Relaxed surfaces of CsRbNi18In16Sb4 (R3m)

Miller indices refer to the conventional cell with roughly a = 5.3 Å, c = 100.4 Å. A slab's termination, or an adsorbate's site, needn't be the most stable one. Unless it was free, the lattice is the bulk crystal's, which may come from another functional.

A (0001) slab (2 Cs, 32 In, 36 Ni, 2 Rb and 8 Sb atoms, net moment 0.1 μB), relaxed in r2SCAN+rVV10 with the first 70 atoms held:
80
Lattice="5.1873 0 0 0 8.9847 0 0 0 50.4664" pbc="T T F"
Ni 1.277 2.257 12.837
Ni 3.91 2.257 12.837
Ni 0 4.47 12.837
Ni 1.316 6.75 12.837
Ni 3.871 6.75 12.837
Ni 2.594 8.962 12.837
In 0 0 12.922
In 2.594 4.492 12.922
In 2.594 1.497 14.987
In 0 2.995 15.019
In 0 5.99 14.987
In 2.594 7.487 15.019
In 0 0 17.166
Ni 2.594 0 17.166
Ni 1.297 2.246 17.166
Ni 3.89 2.246 17.166
Ni 0 4.493 17.166
In 2.594 4.492 17.166
Ni 1.296 6.738 17.166
Ni 3.891 6.738 17.166
In 2.594 1.497 19.316
In 0 2.995 19.345
In 0 5.99 19.316
In 2.594 7.487 19.345
In 0 0 21.419
In 2.594 4.492 21.419
Ni 2.594 0.02 21.495
Ni 1.314 2.236 21.495
Ni 3.873 2.236 21.495
Ni 0 4.512 21.495
Ni 1.28 6.729 21.495
Ni 3.908 6.729 21.495
In 0 2.995 23.633
In 2.594 7.487 23.633
Sb 2.594 1.497 23.653
Sb 0 5.99 23.653
Cs 0 0 26.365
Cs 2.594 4.492 26.365
Sb 0 2.995 29.032
Sb 2.594 7.487 29.032
In 2.594 1.497 29.15
In 0 5.99 29.15
In 0 0 31.316
Ni 1.261 2.267 31.253
Ni 3.926 2.267 31.253
Ni 0 4.451 31.253
In 2.594 4.492 31.316
Ni 1.333 6.759 31.253
Ni 3.855 6.759 31.253
Ni 2.594 8.943 31.253
In 2.594 1.497 33.377
In 0 5.99 33.377
In 0 2.995 33.491
In 2.594 7.487 33.491
In 0 0 35.431
In 2.594 4.492 35.431
Ni 2.594 0.058 35.591
Ni 1.347 2.217 35.591
Ni 3.84 2.217 35.591
Ni 0 4.551 35.591
Ni 1.246 6.709 35.591
Ni 3.941 6.709 35.591
Ni 1.29 0.745 37.672
Ni 3.898 0.745 37.672
In 0 2.995 37.729
Ni 2.594 3.003 37.672
Ni 1.304 5.237 37.672
Ni 3.883 5.237 37.672
Ni 0 7.495 37.672
In 2.594 7.487 37.729
Rb 0 0.021 8.495
In 2.594 1.533 10.692
Sb 0 3.014 10.684
In 0 5.957 10.697
Sb 2.594 7.468 10.683
In 2.594 1.456 39.808
Sb 2.594 4.512 39.815
In 0 6.028 39.813
Sb 0 8.967 39.818
Rb 0 2.981 41.959

A (10-17) slab (3 Cs, 48 In, 54 Ni, 3 Rb and 12 Sb atoms, net moment 3.1 μB), relaxed in r2SCAN+rVV10 with the first 49 atoms held:
120
Lattice="5.1873 0 0 -2.5937 35.6617 0 0 0 30.1983" pbc="T T F"
In 2.594 15.343 12.484
In 0 30.137 12.635
Ni 2.594 30.08 12.643
In 0 8.722 12.954
Ni 2.594 8.722 12.953
Ni 0 23.519 13.147
In 2.594 23.567 13.088
In 2.594 2.109 13.42
In 2.594 32.562 13.456
In 2.594 11.244 13.744
Ni 1.28 13.523 13.837
Ni 3.908 13.523 13.837
Sb 0 15.802 13.909
In 0 26.086 13.88
Ni -1.347 28.322 14.007
Ni 1.347 28.322 14.007
Ni 2.594 4.591 14.247
In 0 4.665 14.201
Cs 2.594 18.835 14.544
Ni -1.29 30.744 14.802
Ni 1.29 30.744 14.802
Sb 0 33.022 14.881
In 2.594 7.11 15.016
Ni 1.296 9.382 15.101
Ni 3.891 9.382 15.101
In 0 11.657 15.184
Sb 0 21.824 15.191
Ni -1.261 24.161 15.234
Ni 1.261 24.161 15.234
In 2.594 26.417 15.345
Rb 0 0.142 15.592
In 2.594 14.107 15.997
Ni 0 14.174 15.956
Ni 2.594 28.956 16.07
In 0 28.821 16.173
Sb 2.594 2.949 16.296
Ni 1.316 5.241 16.362
Ni 3.871 5.241 16.362
In 0 7.519 16.457
In 2.594 22.377 16.588
In 0 16.664 16.778
Ni 0 31.401 16.937
In 2.594 31.457 16.929
Ni 0 10.042 17.247
In 2.594 10.042 17.248
Ni 2.594 24.839 17.441
In 0 24.887 17.382
In 0 3.429 17.714
In 0 33.882 17.749
In 0 13.597 7.983
In 2.594 28.555 8.298
In 2.594 7.463 8.626
Ni 0 28.494 8.696
Ni 0 7.533 8.812
In 0 22.218 8.798
Ni 2.594 22.157 9.027
In 0 31.013 8.966
In 0 9.992 9.325
In 2.594 24.666 9.355
Sb 2.594 14.387 9.526
Ni 1.309 12.177 9.665
Ni 3.879 12.177 9.665
Ni -1.315 26.88 9.818
Ni 1.315 26.88 9.818
In 2.594 3.228 9.909
Cs 0 17.519 9.954
Ni 0 3.142 10.131
In 0 5.63 10.466
Ni -1.34 29.368 10.539
Ni 1.34 29.368 10.539
Sb 2.594 31.628 10.558
Ni 1.269 8.021 10.81
Ni 3.918 8.021 10.81
Sb 2.594 20.443 10.841
In 2.594 10.281 10.854
Ni -1.319 22.807 10.999
Ni 1.319 22.807 10.999
In 0 25.024 11.007
Rb 0 34.573 10.976
In 0 12.821 11.733
Ni 2.594 12.842 11.702
Ni 0 27.604 11.749
Sb 0 1.55 12.012
In 2.594 27.437 11.958
Ni 1.282 3.942 12.095
Ni 3.905 3.942 12.095
In 2.594 6.191 12.138
In 0 20.983 12.303
In 0 12.581 18.075
Ni 1.309 14.812 18.105
Ni 3.878 14.812 18.105
In 2.594 27.431 18.207
Sb 2.594 17.156 18.267
Ni -1.262 29.631 18.262
Ni 1.262 29.631 18.262
Ni 0 5.936 18.512
In 2.594 5.966 18.471
Cs 0 20.071 19.118
Ni -1.309 32.055 19.064
Ni 1.309 32.055 19.064
Sb 2.594 34.258 19.236
Ni 1.34 10.729 19.324
Ni 3.847 10.729 19.324
In 0 8.508 19.38
Ni -1.326 25.547 19.442
Ni 1.326 25.547 19.442
Sb 2.594 23.228 19.559
In 2.594 12.978 19.72
In 0 27.778 19.815
Rb 2.594 1.399 20.018
Ni 2.594 15.466 20.088
Ni 0 30.347 20.13
In 0 15.423 20.316
In 2.594 30.22 20.487
Ni 1.296 6.629 20.551
Ni 3.891 6.629 20.551
Sb 0 4.412 20.674
In 2.594 8.887 20.692
In 0 23.963 20.911
In 2.594 5.199 22.226

A (01-15) slab (3 Cs, 48 In, 54 Ni, 3 Rb and 12 Sb atoms, net moment 2 μB), relaxed in r2SCAN+rVV10 with the first 64 atoms held:
120
Lattice="5.1873 0 0 2.5937 34.899 0 0 0 31.8076" pbc="T T F"
Ni 5.187 27.095 12.605
In 2.594 27.166 12.578
Ni 1.314 17.09 12.674
Ni 3.873 17.09 12.674
In 2.594 0.88 12.937
In 2.594 14.803 12.928
Ni 2.594 8.149 13.023
In 5.187 8.237 13.019
Ni 3.883 33.534 13.214
Ni 6.491 33.534 13.214
Ni 5.187 31.354 13.438
In 2.594 31.185 13.461
Sb 5.187 24.614 13.55
Ni 2.594 12.382 13.929
In 5.187 12.382 13.93
Sb 2.594 19.039 13.859
Sb 2.594 5.712 13.998
Sb 5.187 0.58 14.404
In 5.187 28.969 14.507
Ni 3.926 26.627 14.738
Ni 6.448 26.627 14.738
In 5.187 16.536 14.842
Ni 2.594 16.615 14.839
In 2.594 9.964 14.932
In 2.594 24.408 15.038
Ni 1.316 7.674 15.184
Ni 3.871 7.674 15.184
Ni 2.594 33.055 15.396
In 5.187 33.108 15.416
In 5.187 5.432 15.469
Ni 3.84 30.853 15.717
Ni 6.535 30.853 15.717
In 2.594 14.189 15.86
Cs 5.187 21.367 15.903
In 2.594 28.536 15.945
Ni 1.296 11.9 16.124
Ni 3.891 11.9 16.124
Rb 2.594 2.651 16.392
In 5.187 9.611 16.387
In 2.594 18.377 16.78
Ni 2.594 26.132 16.993
In 5.187 26.202 16.965
Ni 1.28 16.126 17.062
Ni 3.908 16.126 17.062
In 5.187 13.839 17.316
In 2.594 34.815 17.324
Ni 5.187 7.185 17.411
In 2.594 7.273 17.407
Ni 3.898 32.57 17.602
Ni 6.477 32.57 17.602
In 5.187 30.222 17.848
Ni 2.594 30.39 17.826
Sb 2.594 23.65 17.938
Sb 5.187 18.075 18.247
In 2.594 11.418 18.318
Ni 5.187 11.418 18.317
Sb 5.187 4.748 18.386
Sb 5.187 34.515 18.791
In 2.594 28.005 18.895
Ni 3.855 25.663 19.126
Ni 6.52 25.663 19.126
In 2.594 15.572 19.23
Ni 5.187 15.651 19.227
In 5.187 9 19.319
In 5.187 28.246 8.227
Ni 2.594 28.089 8.387
In 2.594 9.142 8.597
Ni 5.187 8.986 8.744
Sb 2.594 25.694 9.101
Sb 5.187 6.676 9.592
In 2.594 13.463 9.565
Ni 5.187 13.416 9.753
In 2.594 30.09 9.923
In 5.187 10.949 10.287
Ni 3.871 27.626 10.415
Ni 6.504 27.626 10.415
In 5.187 25.37 10.595
Ni 1.289 8.662 10.847
Ni 3.898 8.662 10.847
In 2.594 33.996 10.895
In 2.594 6.381 11.05
Ni 5.187 33.832 11.193
Cs 2.594 22.241 11.311
In 5.187 15.33 11.372
Ni 3.916 31.802 11.368
Ni 6.459 31.802 11.368
In 5.187 29.542 11.52
Ni 1.271 12.872 11.738
Ni 3.916 12.872 11.738
Rb 5.187 3.459 11.785
In 2.594 10.607 11.984
In 5.187 19.24 12.033
Ni 1.294 6.727 19.493
Ni 3.894 6.727 19.493
In 5.187 23.517 19.634
Ni 5.187 32.1 19.786
In 2.594 32.179 19.792
Ni 3.922 29.883 20.044
Ni 6.452 29.883 20.044
In 2.594 4.611 20.259
In 5.187 13.17 20.275
Ni 1.338 10.92 20.44
Ni 3.849 10.92 20.44
Cs 2.594 20.482 20.462
In 5.187 27.458 20.476
In 2.594 8.627 20.709
Rb 5.187 1.816 20.943
In 5.187 17.349 21.246
Ni 1.313 15.082 21.395
Ni 3.874 15.082 21.395
In 5.187 33.796 21.82
In 2.594 12.669 21.897
Ni 3.881 31.544 21.919
Ni 6.493 31.544 21.919
Ni 5.187 29.533 22.015
In 2.594 29.236 22.256
Sb 2.594 17.013 22.723
Sb 2.594 33.345 23.168
Ni 2.594 14.637 23.442
In 5.187 14.488 23.609

A (10-14) slab (3 Cs, 48 In, 54 Ni, 3 Rb and 12 Sb atoms, net moment 4.3 μB), relaxed in r2SCAN+rVV10 with the first 55 atoms held:
120
Lattice="5.1873 0 0 0 34.6086 0 0 0 30.9175" pbc="T T F"
Ni 0 15.207 12.615
In 2.594 15.207 12.615
Ni 1.29 1.444 12.757
Ni 3.898 1.444 12.757
In 2.594 31.691 12.759
In 0 21.836 12.971
Sb 0 3.695 13.118
In 2.594 11.027 13.35
Ni 0 10.947 13.386
In 2.594 27.528 13.491
In 0 17.612 13.713
Ni 2.594 34.121 13.793
In 0 33.974 13.878
Ni 1.314 19.861 14.088
Ni 3.873 19.861 14.088
Rb 2.594 6.366 14.169
Sb 2.594 22.114 14.442
In 0 13.352 14.461
In 0 29.921 14.591
Ni 2.594 29.866 14.643
Ni 1.297 15.596 14.828
Ni 3.89 15.596 14.828
Ni 0 1.83 14.957
In 2.594 1.888 14.956
Sb 0 9.064 15.215
In 2.594 17.843 15.193
Cs 0 25.045 15.447
Ni 1.277 11.33 15.565
Ni 3.91 11.33 15.565
In 2.594 32.322 15.689
In 2.594 13.579 15.942
In 0 4.192 16.071
Ni 1.246 34.525 16.092
Ni 3.941 34.525 16.092
In 0 20.173 16.304
Ni 2.594 20.245 16.271
Sb 2.594 27.931 16.461
In 2.594 9.365 16.682
Ni 1.333 30.244 16.793
Ni 3.855 30.244 16.793
In 0 15.984 17.04
Ni 2.594 15.985 17.039
Ni 1.304 2.221 17.182
Ni 3.883 2.221 17.182
In 0 32.469 17.184
In 2.594 22.613 17.395
Sb 2.594 4.472 17.542
Ni 2.594 11.725 17.811
In 0 11.804 17.774
In 0 28.306 17.915
In 2.594 18.39 18.137
Ni 0 0.29 18.218
In 2.594 0.143 18.303
Ni 1.28 20.639 18.512
Ni 3.908 20.639 18.512
In 0 14.497 8.165
In 2.594 20.673 8.298
Ni 2.594 14.543 8.36
In 0 10.135 8.911
Ni 2.594 10.03 9.118
In 2.594 16.921 9.171
Rb 0 5.638 9.737
In 2.594 12.451 9.77
Ni 1.284 19.047 9.78
Ni 3.903 19.047 9.78
Sb 0 21.26 9.92
In 2.594 29.199 10.161
In 0 0.931 10.446
Ni 1.324 14.779 10.402
Ni 3.863 14.779 10.402
Ni 0 29.107 10.382
In 0 17.016 10.725
Ni 2.594 0.841 10.768
Sb 2.594 8.217 10.781
Cs 2.594 24.333 10.763
In 0 31.556 11.042
Ni 1.308 10.566 11.173
Ni 3.879 10.566 11.173
In 2.594 3.31 11.394
In 0 12.796 11.493
Ni 1.314 33.694 11.726
Ni 3.873 33.694 11.726
In 2.594 19.426 11.912
Ni 0 19.451 11.884
Sb 0 27.166 11.961
In 0 8.566 12.261
Ni 1.275 29.497 12.414
Ni 3.912 29.497 12.414
Rb 0 7.286 18.763
Sb 0 22.933 18.947
In 2.594 14.199 18.967
In 2.594 30.696 18.98
Ni 0 30.661 19.054
Ni 1.255 16.416 19.184
Ni 3.933 16.416 19.184
In 0 2.716 19.348
Ni 2.594 2.632 19.384
Sb 2.594 10 19.794
In 0 18.603 19.847
Ni 1.297 12.206 19.922
Ni 3.89 12.206 19.922
In 0 33.119 20.144
Cs 2.594 25.7 20.152
In 0 14.43 20.323
Ni 1.324 0.696 20.455
Ni 3.863 0.696 20.455
In 2.594 4.989 20.621
Ni 0 21.025 20.554
In 2.594 20.947 20.773
Sb 0 28.778 20.951
Ni 1.272 31.09 21.117
Ni 3.916 31.09 21.117
In 0 10.603 21.43
Ni 1.285 2.947 21.56
Ni 3.903 2.947 21.56
In 2.594 33.251 21.773
Sb 0 5.088 22.04
Ni 2.594 1.129 22.413
In 2.594 29.338 22.383
In 0 0.942 22.756

A (1 0 -1 10) slab (3 Cs, 48 In, 54 Ni, 3 Rb and 12 Sb atoms, net moment 3.6 μB), relaxed in r2SCAN+rVV10 with the first 69 atoms held:
120
Lattice="5.1873 0 0 0 37.2306 0 0 0 31.9841" pbc="T T F"
In 0 19.927 12.451
Sb 0 26.933 12.645
Ni 1.29 24.661 12.83
Ni 3.898 24.661 12.83
Rb 2.594 29.778 13.031
In 2.594 37.205 13.039
Ni 1.277 34.931 13.208
Ni 3.91 34.931 13.208
Sb 0 32.647 13.406
In 0 2.572 13.533
Ni 2.594 2.572 13.533
Sb 0 9.716 13.666
Ni 1.28 7.443 13.857
Ni 3.908 7.443 13.857
Cs 2.594 12.801 13.946
In 2.594 20.425 13.868
In 2.594 5.169 14.028
Ni 1.261 18.171 14.018
Ni 3.926 18.171 14.018
Sb 0 15.845 14.245
Ni 2.594 23.031 14.295
In 0 22.908 14.413
In 2.594 33.288 14.76
Ni 0 25.559 14.875
In 2.594 25.614 14.86
In 0 35.917 15.24
Ni 2.594 35.848 15.295
In 0 5.745 15.411
In 0 28.118 15.395
Ni 1.296 3.476 15.59
Ni 3.891 3.476 15.59
In 2.594 16.555 15.568
In 2.594 1.209 15.768
Ni 0 8.335 15.887
In 2.594 8.273 15.936
In 0 19.141 16.068
Ni 2.594 19.1 16.131
In 0 10.903 16.416
Ni 1.246 23.97 16.432
Ni 3.941 23.97 16.432
In 2.594 21.734 16.564
Sb 2.594 28.74 16.758
Ni 1.304 26.468 16.943
Ni 3.883 26.468 16.943
Rb 0 31.585 17.143
In 0 1.781 17.152
Ni 1.316 36.738 17.321
Ni 3.871 36.738 17.321
Sb 2.594 34.454 17.519
Ni 0 4.379 17.646
In 2.594 4.379 17.646
Sb 2.594 11.523 17.779
Ni 1.314 9.25 17.97
Ni 3.873 9.25 17.97
In 0 22.232 17.981
In 0 6.976 18.141
Cs 0 14.608 18.059
Ni 1.333 19.978 18.131
Ni 3.855 19.978 18.131
Sb 2.594 17.652 18.357
Ni 0 24.838 18.408
In 2.594 24.715 18.526
In 0 35.095 18.873
In 0 27.421 18.973
Ni 2.594 27.366 18.988
Ni 0 0.425 19.408
In 2.594 0.493 19.353
In 2.594 7.552 19.523
In 2.594 29.925 19.508
In 0 6.929 8.114
In 2.594 0.811 9.38
Sb 2.594 7.794 9.475
Ni 0 0.9 9.553
In 0 3.396 9.778
Ni 1.304 5.606 9.867
Ni 3.883 5.606 9.867
In 0 23.609 10.716
Ni 2.594 23.624 11.05
In 2.594 26.16 11.091
In 2.594 34.012 11.101
In 2.594 3.86 11.263
Ni 0 33.956 11.316
In 0 36.456 11.432
Ni 1.269 1.622 11.486
Ni 3.918 1.622 11.486
Ni 2.594 6.476 11.809
In 0 6.492 11.851
In 2.594 17.347 11.926
In 2.594 9.035 12.214
Ni 0 17.324 12.167
Ni 1.325 22.137 12.395
Ni 3.862 22.137 12.395
Ni 1.331 5.287 19.621
Ni 3.856 5.287 19.621
Ni 2.594 10.108 19.848
In 0 18.398 19.777
In 0 3.09 19.947
In 0 10.119 20.085
In 2.594 20.967 20.143
Ni 0 20.95 20.238
Ni 1.332 25.779 20.511
Ni 3.855 25.779 20.511
In 0 23.586 20.705
Sb 0 30.486 20.934
Ni 1.28 28.276 21.021
Ni 3.907 28.276 21.021
In 2.594 3.637 21.207
Ni 1.295 1.375 21.346
Ni 3.892 1.375 21.346
Rb 2.594 33.351 21.396
Sb 0 36.414 21.721
Ni 1.305 21.887 22.136
Ni 3.883 21.887 22.136
In 2.594 24.149 22.271
Ni 2.594 26.721 22.283
Cs 2.594 16.95 22.352
Sb 0 19.742 22.652
In 0 26.625 22.657
In 2.594 0.154 23.174
In 2.594 20.732 24.022

A (0001) slab (2 Cs, 32 In, 36 Ni, 2 Rb and 8 Sb atoms, net moment 0.3 μB), relaxed in r2SCAN+rVV10 with the first 70 atoms held:
80
Lattice="5.1873 0 0 0 8.9847 0 0 0 50.4664" pbc="T T F"
In 0 0 13.141
Ni 1.261 2.267 13.077
Ni 3.926 2.267 13.077
Ni 0 4.451 13.077
In 2.594 4.492 13.141
Ni 1.333 6.759 13.077
Ni 3.855 6.759 13.077
Ni 2.594 8.943 13.077
In 2.594 1.497 15.201
In 0 5.99 15.201
In 0 2.995 15.316
In 2.594 7.487 15.316
In 0 0 17.256
In 2.594 4.492 17.256
Ni 2.594 0.058 17.415
Ni 1.347 2.217 17.415
Ni 3.84 2.217 17.415
Ni 0 4.551 17.415
Ni 1.246 6.709 17.415
Ni 3.941 6.709 17.415
Ni 1.29 0.745 19.497
Ni 3.898 0.745 19.497
Ni 2.594 3.003 19.497
Ni 1.304 5.237 19.497
Ni 3.883 5.237 19.497
Ni 0 7.495 19.497
In 0 2.995 19.554
In 2.594 7.487 19.554
In 2.594 1.497 21.63
In 0 5.99 21.63
Sb 0 0 21.652
Sb 2.594 4.492 21.652
Rb 0 2.995 24.101
Rb 2.594 7.487 24.101
In 0 0 26.619
Sb 2.594 1.497 26.577
In 2.594 4.492 26.619
Sb 0 5.99 26.577
Ni 1.316 0.76 28.748
Ni 3.871 0.76 28.748
Ni 2.594 2.972 28.748
Ni 1.277 5.252 28.748
Ni 3.91 5.252 28.748
Ni 0 7.465 28.748
In 0 2.995 28.833
In 2.594 7.487 28.833
In 0 0 30.898
In 2.594 1.497 30.93
In 2.594 4.492 30.898
In 0 5.99 30.93
Ni 1.296 0.748 33.077
Ni 3.891 0.748 33.077
In 0 2.995 33.077
Ni 2.594 2.995 33.077
Ni 1.297 5.241 33.077
Ni 3.89 5.241 33.077
Ni 0 7.488 33.077
In 2.594 7.487 33.077
In 0 0 35.227
In 2.594 4.492 35.227
In 2.594 1.497 35.256
In 0 5.99 35.256
In 0 2.995 37.33
In 2.594 7.487 37.33
Ni 1.28 0.739 37.407
Ni 3.908 0.739 37.407
Ni 2.594 3.015 37.407
Ni 1.314 5.231 37.407
Ni 3.873 5.231 37.407
Ni 0 7.507 37.407
Cs 0 0.018 8.502
Sb 0 3.013 10.863
Sb 2.594 7.468 10.864
In 2.594 1.53 10.971
In 0 5.959 10.971
In 2.594 1.462 39.556
Sb 2.594 4.511 39.556
In 0 6.021 39.551
Sb 0 8.966 39.554
Cs 0 2.972 41.973

A (0001) slab (1 Cs, 16 In, 18 Ni, 1 Rb and 4 Sb atoms, net moment 0.3 μB), relaxed in r2SCAN+rVV10 with the first 28 atoms held:
40
Lattice="5.1873 0 0 -2.5937 4.4923 0 0 0 48.0169" pbc="T T F"
Ni -1.277 2.257 12.837
Ni 1.277 2.257 12.837
Ni 0 4.47 12.837
In 0 0 12.922
In 2.594 1.497 14.987
In 0 2.995 15.019
In 0 0 17.166
Ni 2.594 0 17.166
Ni 1.297 2.246 17.166
Ni 3.89 2.246 17.166
In 2.594 1.497 19.316
In 0 2.995 19.345
In 0 0 21.419
Ni 2.594 0.02 21.495
Ni 1.314 2.236 21.495
Ni 3.873 2.236 21.495
In 0 2.995 23.633
Sb 2.594 1.497 23.653
Cs 0 0 26.365
Sb 0 2.995 29.032
In 2.594 1.497 29.15
In 0 0 31.316
Ni -1.261 2.267 31.253
Ni 1.261 2.267 31.253
Ni 0 4.451 31.253
In 2.594 1.497 33.377
In 0 2.995 33.491
In 0 0 35.431
Rb 0 0 8.444
In 2.594 1.497 10.673
Sb 0 2.995 10.718
Ni 2.594 0.058 35.592
Ni 1.347 2.217 35.592
Ni 3.84 2.217 35.592
Ni 1.291 0.745 37.668
Ni 3.896 0.745 37.668
In 0 2.995 37.741
Ni 2.594 3.002 37.668
Sb 0 0 39.824
In 2.594 1.497 39.808

A (10-11) slab (3 Cs, 48 In, 54 Ni, 3 Rb and 12 Sb atoms, net moment 3.1 μB), relaxed in r2SCAN+rVV10 with the first 49 atoms held:
120
Lattice="5.1873 0 0 -2.5937 34.1192 0 0 0 30.2784" pbc="T T F"
Ni 0 33.238 12.432
In 2.594 33.081 12.497
Ni 0 28.909 12.722
In 2.594 28.97 12.678
Cs 2.594 24.024 12.895
In 2.594 19.082 13.112
Ni 0 19.158 13.089
Ni 0 14.834 13.299
In 2.594 14.834 13.299
Ni 0 10.51 13.511
In 2.594 10.594 13.485
Rb 2.594 5.866 13.693
Ni 0 1.266 13.887
In 2.594 1.323 13.893
In 0 31.208 14.079
Sb 0 26.754 14.274
In 0 21.361 14.511
In 0 17.076 14.699
Ni -1.347 33.34 14.764
Ni 1.347 33.34 14.764
In 0 12.754 14.889
Ni -1.261 29.004 14.904
Ni 1.261 29.004 14.904
Sb 0 8.405 15.08
In 0 3.464 15.297
Ni -1.314 19.258 15.363
Ni 1.314 19.258 15.363
Ni 1.297 14.932 15.543
Ni 3.89 14.932 15.543
In 2.594 31.16 15.58
Ni 1.277 10.607 15.722
Ni 3.91 10.607 15.722
In 2.594 26.937 15.765
Sb 2.594 21.446 16.006
Ni 1.304 1.365 16.143
Ni 3.883 1.365 16.143
In 2.594 17.113 16.197
In 2.594 12.788 16.387
In 2.594 8.513 16.574
Sb 2.594 3.551 16.792
Ni 2.594 33.435 16.92
In 0 33.278 16.985
Ni 2.594 29.106 17.21
In 0 29.167 17.166
Cs 0 24.221 17.383
In 0 19.279 17.6
Ni 2.594 19.355 17.577
In 0 15.031 17.787
Ni 2.594 15.031 17.787
In 0 28.816 8.185
Cs 0 23.83 8.371
Ni 2.594 28.703 8.394
In 0 14.74 8.798
In 0 10.312 8.969
Ni 2.594 14.759 8.995
Rb 0 5.725 9.206
Ni 2.594 10.185 9.162
In 0 0.941 9.273
In 2.594 31.045 9.36
Ni 2.594 0.812 9.593
In 2.594 20.924 9.579
Sb 2.594 26.569 9.69
In 2.594 12.503 10.127
In 2.594 17.022 10.082
Ni -1.28 33.075 10.327
Ni 1.28 33.075 10.327
In 2.594 3.181 10.509
Ni -1.319 28.808 10.464
Ni 1.319 28.808 10.464
Sb 2.594 8.157 10.56
Ni -1.317 19.07 10.945
Ni 1.317 19.07 10.945
In 0 30.949 11.04
Ni 1.319 14.73 11.052
Ni 3.868 14.73 11.052
Ni 1.31 10.439 11.264
Ni 3.877 10.439 11.264
In 0 26.701 11.253
Sb 0 21.188 11.396
Ni 1.277 1.167 11.642
Ni 3.911 1.167 11.642
In 0 16.925 11.648
In 0 12.606 11.872
In 0 8.311 12.074
Sb 0 3.305 12.262
In 0 10.77 17.948
Ni 2.594 10.731 17.977
Ni 2.594 1.488 18.379
In 0 1.574 18.356
Rb 0 6.168 18.356
In 2.594 31.417 18.601
Sb 2.594 27.002 18.857
In 2.594 21.531 19.083
In 2.594 17.258 19.222
Ni -1.269 33.546 19.191
Ni 1.269 33.546 19.191
Ni -1.329 29.28 19.325
Ni 1.329 29.28 19.325
In 2.594 12.995 19.46
Sb 2.594 8.727 19.712
Ni -1.278 19.391 19.818
Ni 1.278 19.391 19.818
In 2.594 3.662 19.916
Ni 1.256 15.153 19.968
Ni 3.931 15.153 19.968
Ni 1.295 10.89 20.133
Ni 3.892 10.89 20.133
In 0 31.342 20.24
In 0 27.367 20.314
Ni 1.284 1.517 20.579
Ni 3.904 1.517 20.579
Sb 0 21.615 20.59
In 0 13.038 20.832
In 0 17.208 20.935
Ni 0 33.726 21.19
Sb 0 3.575 21.336
In 0 9.106 21.427
In 2.594 33.493 21.505
Ni 0 19.511 21.907
In 2.594 19.408 22.109

A (01-18) slab (3 Cs, 48 In, 54 Ni, 3 Rb and 12 Sb atoms, net moment 4.2 μB), relaxed in r2SCAN+rVV10 with the first 67 atoms held:
120
Lattice="5.1873 0 0 0 36.1302 0 0 0 31.9257" pbc="T T F"
Ni 0 8.241 12.428
In 2.594 8.328 12.435
Cs 0 22.501 12.654
Sb 2.594 0.56 12.879
Sb 0 5.703 13.1
In 0 14.857 13.142
Ni 1.28 17.158 13.168
Ni 3.908 17.158 13.168
In 2.594 19.427 13.161
In 2.594 29.612 13.566
Ni 1.347 31.939 13.622
Ni 3.84 31.939 13.622
In 0 34.214 13.597
Ni 2.594 34.164 13.57
Ni 0 12.333 13.842
In 2.594 12.332 13.842
Ni 2.594 27.098 14.314
In 0 27.171 14.296
In 2.594 5.247 14.527
Ni 1.277 7.507 14.516
Ni 3.91 7.507 14.516
In 0 9.81 14.543
Sb 0 18.949 14.58
Sb 2.594 24.52 14.951
Rb 0 2.374 15.104
In 2.594 16.344 15.252
Ni 0 16.423 15.259
In 0 31.054 15.66
Ni 2.594 31.224 15.658
Ni 1.29 33.415 15.701
Ni 3.898 33.415 15.701
In 2.594 35.677 15.698
In 2.594 9.283 15.945
Ni 1.297 11.588 15.962
Ni 3.89 11.588 15.962
In 0 13.891 15.977
In 0 24.135 16.403
Ni 1.333 26.374 16.374
Ni 3.855 26.374 16.374
In 2.594 28.727 16.43
In 0 6.839 16.673
Ni 2.594 6.751 16.666
Cs 2.594 21.011 16.892
Sb 0 35.201 17.118
Sb 2.594 4.214 17.338
In 2.594 13.367 17.381
Ni 1.314 15.669 17.406
Ni 3.873 15.669 17.406
In 0 17.937 17.399
In 0 28.122 17.804
Ni 0 32.674 17.808
In 2.594 32.725 17.835
Ni 1.246 30.45 17.86
Ni 3.941 30.45 17.86
In 0 10.843 18.081
Ni 2.594 10.843 18.08
In 2.594 25.682 18.534
Ni 0 25.608 18.552
In 0 3.757 18.765
Ni 1.316 6.018 18.754
Ni 3.871 6.018 18.754
In 2.594 8.321 18.781
Sb 2.594 17.459 18.819
Sb 0 23.031 19.189
Rb 2.594 0.885 19.343
In 0 14.855 19.491
Ni 2.594 14.934 19.497
In 0 9.761 8.152
Ni 2.594 9.591 8.285
Sb 2.594 7.196 8.844
In 0 13.94 9.643
Ni 2.594 13.867 9.824
In 2.594 11.352 10.054
In 2.594 28.681 10.073
Ni 0 28.49 10.187
In 0 6.724 10.251
Ni 1.302 9.014 10.332
Ni 3.886 9.014 10.332
Rb 2.594 3.762 10.744
Sb 0 26.054 10.68
In 0 0.837 11.091
In 2.594 32.586 11.297
Ni 0 32.799 11.521
In 2.594 15.583 11.647
Ni 1.314 34.85 11.563
Ni 3.873 34.85 11.563
In 0 10.809 11.698
Ni 1.325 13.088 11.726
Ni 3.862 13.088 11.726
In 0 30.298 11.962
In 2.594 25.63 12.113
Ni 1.269 27.886 12.194
Ni 3.918 27.886 12.194
In 2.594 29.449 19.778
Ni 0 29.675 19.922
Ni 1.282 31.841 19.932
Ni 3.905 31.841 19.932
In 0 34.098 20.036
In 0 7.776 20.146
Ni 1.251 10.088 20.127
Ni 3.936 10.088 20.127
In 2.594 12.339 20.234
Ni 1.308 24.833 20.524
Ni 3.88 24.833 20.524
In 0 27.075 20.711
In 2.594 22.625 20.966
Cs 0 19.566 21.334
Sb 2.594 33.441 21.52
Ni 1.284 14.104 21.58
Ni 3.904 14.104 21.58
In 2.594 16.376 21.71
In 0 11.649 21.789
Ni 1.333 28.892 21.915
Ni 3.854 28.892 21.915
Ni 2.594 30.985 21.929
In 2.594 26.601 22.03
In 0 31.11 22.23
Sb 0 15.852 23.134
Ni 0 13.411 23.559
In 2.594 13.242 23.71
